Relaxed structures: I4/mmm MoSi2(001) on Fm-3m MgO(100)

8 cells of MoSi2(001) on 9 of MgO(100), with [1-10] along [011]; the film is strained by −1.9% and −1.9% in the plane and +1.0% along its normal. The learned potential PET-MAD placed the film on the substrate, for up to three pairs of terminations. DFT then relaxed up to 6 Å on each side of the interface, with the rest of the substrate held and the rest of the film rigid, and the same atoms of each slab alone.

The interface (81 Mg, 24 Mo, 81 O and 48 Si atoms), relaxed in r2SCAN+rVV10:
234
Lattice="8.8772 0 0 0 8.8772 0 0 0 43.2" pbc="T T F"
Mg 2.956 0 6.693
Mg 5.915 0 6.693
Mg 8.875 0 6.693
O 1.477 1.479 6.677
O 4.436 1.479 6.677
O 7.396 1.479 6.677
Mg 2.956 2.959 6.693
Mg 5.915 2.959 6.693
Mg 8.875 2.959 6.693
O 1.477 4.438 6.677
O 4.436 4.438 6.677
O 7.396 4.438 6.677
Mg 2.956 5.918 6.693
Mg 5.915 5.918 6.693
Mg 8.875 5.918 6.693
O 1.477 7.397 6.677
O 4.436 7.397 6.677
O 7.396 7.397 6.677
O 2.956 -0.001 8.8
O 5.915 -0.001 8.8
O 8.874 -0.001 8.8
Mg 1.477 1.479 8.781
Mg 4.436 1.479 8.781
Mg 7.395 1.479 8.781
O 2.956 2.958 8.8
O 5.915 2.958 8.8
O 8.874 2.958 8.8
Mg 1.477 4.439 8.781
Mg 4.436 4.439 8.781
Mg 7.395 4.439 8.781
O 2.956 5.918 8.8
O 5.915 5.918 8.8
O 8.874 5.918 8.8
Mg 1.477 7.397 8.781
Mg 4.436 7.397 8.781
Mg 7.395 7.397 8.781
Mg 2.957 0 10.875
Mg 5.916 0 10.875
Mg 8.875 0 10.875
O 1.478 1.479 10.893
O 4.437 1.479 10.893
O 7.396 1.479 10.893
Mg 2.957 2.959 10.875
Mg 5.916 2.959 10.875
Mg 8.875 2.959 10.875
O 1.478 4.438 10.893
O 4.437 4.438 10.893
O 7.396 4.438 10.893
Mg 2.957 5.918 10.875
Mg 5.916 5.918 10.875
Mg 8.875 5.918 10.875
O 1.478 7.397 10.893
O 4.437 7.397 10.893
O 7.396 7.397 10.893
O 0 0 12.975
O 2.959 0 12.975
O 5.918 0 12.975
Mg 1.48 1.48 12.975
Mg 4.439 1.48 12.975
Mg 7.398 1.48 12.975
O 0 2.959 12.975
O 2.959 2.959 12.975
O 5.918 2.959 12.975
Mg 1.48 4.439 12.975
Mg 4.439 4.439 12.975
Mg 7.398 4.439 12.975
O 0 5.918 12.975
O 2.959 5.918 12.975
O 5.918 5.918 12.975
Mg 1.48 7.398 12.975
Mg 4.439 7.398 12.975
Mg 7.398 7.398 12.975
Mg 0 0 15.068
Mg 2.959 0 15.068
Mg 5.918 0 15.068
O 1.48 1.48 15.068
O 4.439 1.48 15.068
O 7.398 1.48 15.068
Mg 0 2.959 15.068
Mg 2.959 2.959 15.068
Mg 5.918 2.959 15.068
O 1.48 4.439 15.068
O 4.439 4.439 15.068
O 7.398 4.439 15.068
Mg 0 5.918 15.068
Mg 2.959 5.918 15.068
Mg 5.918 5.918 15.068
O 1.48 7.398 15.068
O 4.439 7.398 15.068
O 7.398 7.398 15.068
O 0 0 17.16
O 2.959 0 17.16
O 5.918 0 17.16
Mg 1.48 1.48 17.16
Mg 4.439 1.48 17.16
Mg 7.398 1.48 17.16
O 0 2.959 17.16
O 2.959 2.959 17.16
O 5.918 2.959 17.16
Mg 1.48 4.439 17.16
Mg 4.439 4.439 17.16
Mg 7.398 4.439 17.16
O 0 5.918 17.16
O 2.959 5.918 17.16
O 5.918 5.918 17.16
Mg 1.48 7.398 17.16
Mg 4.439 7.398 17.16
Mg 7.398 7.398 17.16
O 7.398 7.398 19.225
Mg 0.008 0.008 19.252
Mg 5.91 0.008 19.252
O 1.474 1.474 19.263
O 4.444 1.474 19.263
O 7.398 1.471 19.264
Mg 2.959 2.959 19.266
Mg 5.923 2.959 19.27
Mg 8.873 2.959 19.27
O 1.474 4.444 19.263
O 4.444 4.444 19.263
O 7.398 4.447 19.264
Mg 0.008 5.91 19.252
Mg 2.959 5.923 19.27
Mg 5.91 5.91 19.252
O 1.471 7.398 19.264
O 4.447 7.398 19.264
Mg 2.959 8.873 19.27
Mg 7.398 7.398 21.211
O 2.959 2.959 21.335
Mg 1.483 1.483 21.367
Mg 4.435 1.483 21.367
Mg 7.398 1.475 21.387
O 5.923 2.959 21.355
O 8.872 2.959 21.355
Mg 1.483 4.435 21.367
Mg 4.435 4.435 21.367
Mg 7.398 4.444 21.387
O 2.959 5.923 21.355
O 5.954 5.954 21.398
O 8.841 5.954 21.398
Mg 1.475 7.398 21.387
Mg 4.444 7.398 21.387
O 5.954 8.841 21.398
O 8.841 8.841 21.398
O 2.959 8.872 21.355
O 7.398 1.443 23.45
O 1.489 1.489 23.421
O 4.429 1.489 23.419
O 1.489 4.429 23.421
O 4.429 4.429 23.419
O 7.398 4.476 23.45
O 1.444 7.398 23.45
O 4.477 7.398 23.45
Mg 2.959 0.005 23.486
Mg 0.005 2.959 23.486
Mg 2.959 2.959 23.474
Mg 5.913 2.959 23.486
Mg 2.959 5.913 23.486
Mg 0.068 0.068 23.555
Mg 5.85 0.069 23.555
Mg 5.85 5.849 23.555
Mg 0.068 5.851 23.555
O 7.404 7.398 24.409
Si 7.405 7.398 26.136
Si 0.757 0.748 26.344
Si 5.181 0.748 26.343
Si 2.968 2.96 26.301
Si 7.407 2.96 26.333
Si 0.757 5.172 26.344
Si 5.181 5.172 26.343
Si 2.969 7.399 26.333
Mo 2.968 0.731 27.579
Mo 7.408 0.722 27.574
Mo 0.74 2.96 27.58
Mo 5.198 2.96 27.579
Mo 2.968 5.189 27.579
Mo 7.408 5.198 27.574
Mo 0.731 7.398 27.575
Mo 5.206 7.398 27.574
Si 2.969 2.96 28.839
Si 7.407 2.96 28.848
Si 2.968 7.398 28.848
Si 0.74 0.731 28.852
Si 5.197 0.731 28.851
Si 0.74 5.188 28.851
Si 5.197 5.188 28.851
Si 7.407 7.398 28.858
Si 2.969 0.745 30.162
Si 7.407 0.738 30.165
Si 0.754 2.96 30.162
Si 5.183 2.96 30.162
Si 2.969 5.174 30.162
Si 7.407 5.181 30.165
Si 0.747 7.398 30.165
Si 5.19 7.398 30.165
Mo 0.749 0.74 31.484
Mo 5.188 0.74 31.484
Mo 2.969 2.96 31.484
Mo 7.407 2.96 31.484
Mo 0.749 5.179 31.484
Mo 5.188 5.179 31.484
Mo 2.969 7.398 31.484
Mo 7.407 7.398 31.484
Si 2.97 0.74 32.772
Si 7.408 0.74 32.772
Si 0.75 2.959 32.772
Si 5.189 2.959 32.772
Si 2.97 5.178 32.772
Si 7.408 5.178 32.772
Si 0.75 7.398 32.772
Si 5.189 7.398 32.772
Si 0.755 0.741 34.087
Si 5.194 0.741 34.087
Si 2.974 2.96 34.087
Si 7.413 2.96 34.087
Si 0.755 5.179 34.087
Si 5.194 5.179 34.087
Si 2.974 7.399 34.087
Si 7.413 7.399 34.087
Mo 2.974 0.741 35.339
Mo 7.412 0.741 35.339
Mo 0.754 2.961 35.339
Mo 5.193 2.961 35.339
Mo 2.974 5.18 35.339
Mo 7.412 5.18 35.339
Mo 0.754 7.399 35.339
Mo 5.193 7.399 35.339
Si 0.757 0.741 36.617
Si 5.195 0.741 36.617
Si 2.976 2.96 36.617
Si 7.415 2.96 36.617
Si 0.757 5.179 36.617
Si 5.195 5.179 36.617
Si 2.976 7.399 36.617
Si 7.415 7.399 36.617

The strained slab of I4/mmm MoSi2(001) alone (24 Mo and 48 Si atoms), relaxed in r2SCAN+rVV10:
72
Lattice="8.8772 0 0 0 8.8772 0 0 0 24" pbc="T T F"
Si 0.751 0.74 6.852
Si 5.19 0.74 6.852
Si 2.97 2.959 6.852
Si 7.409 2.959 6.852
Si 0.751 5.179 6.852
Si 5.19 5.179 6.852
Si 2.97 7.398 6.852
Si 7.409 7.398 6.852
Mo 2.97 0.74 8.093
Mo 7.409 0.74 8.092
Mo 0.751 2.959 8.093
Mo 5.189 2.959 8.093
Mo 2.97 5.179 8.093
Mo 7.409 5.179 8.093
Mo 0.751 7.398 8.093
Mo 5.189 7.398 8.093
Si 0.751 0.74 9.371
Si 5.189 0.74 9.371
Si 2.97 2.959 9.371
Si 7.409 2.959 9.371
Si 0.751 5.179 9.371
Si 5.189 5.179 9.371
Si 2.97 7.398 9.371
Si 7.409 7.398 9.371
Si 2.969 0.74 10.682
Si 7.407 0.74 10.682
Si 0.749 2.959 10.682
Si 5.188 2.959 10.682
Si 2.969 5.179 10.682
Si 7.407 5.179 10.682
Si 0.749 7.398 10.682
Si 5.188 7.398 10.682
Mo 0.749 0.74 12.001
Mo 5.188 0.74 12.001
Mo 2.968 2.96 12.001
Mo 7.407 2.96 12.001
Mo 0.749 5.179 12.001
Mo 5.188 5.179 12.001
Mo 2.968 7.398 12.001
Mo 7.407 7.398 12.001
Si 2.969 0.74 13.289
Si 7.408 0.74 13.289
Si 0.75 2.959 13.289
Si 5.189 2.959 13.289
Si 2.969 5.178 13.289
Si 7.408 5.178 13.289
Si 0.75 7.398 13.289
Si 5.189 7.398 13.289
Si 0.755 0.741 14.604
Si 5.193 0.741 14.604
Si 2.974 2.96 14.604
Si 7.413 2.96 14.604
Si 0.755 5.179 14.604
Si 5.193 5.179 14.604
Si 2.974 7.399 14.604
Si 7.413 7.399 14.604
Mo 2.973 0.741 15.856
Mo 7.412 0.741 15.856
Mo 0.754 2.96 15.856
Mo 5.193 2.96 15.856
Mo 2.973 5.18 15.856
Mo 7.412 5.18 15.856
Mo 0.754 7.399 15.856
Mo 5.193 7.399 15.856
Si 0.756 0.741 17.134
Si 5.195 0.741 17.134
Si 2.976 2.96 17.134
Si 7.414 2.96 17.134
Si 0.756 5.179 17.134
Si 5.195 5.179 17.134
Si 2.976 7.399 17.134
Si 7.414 7.399 17.134
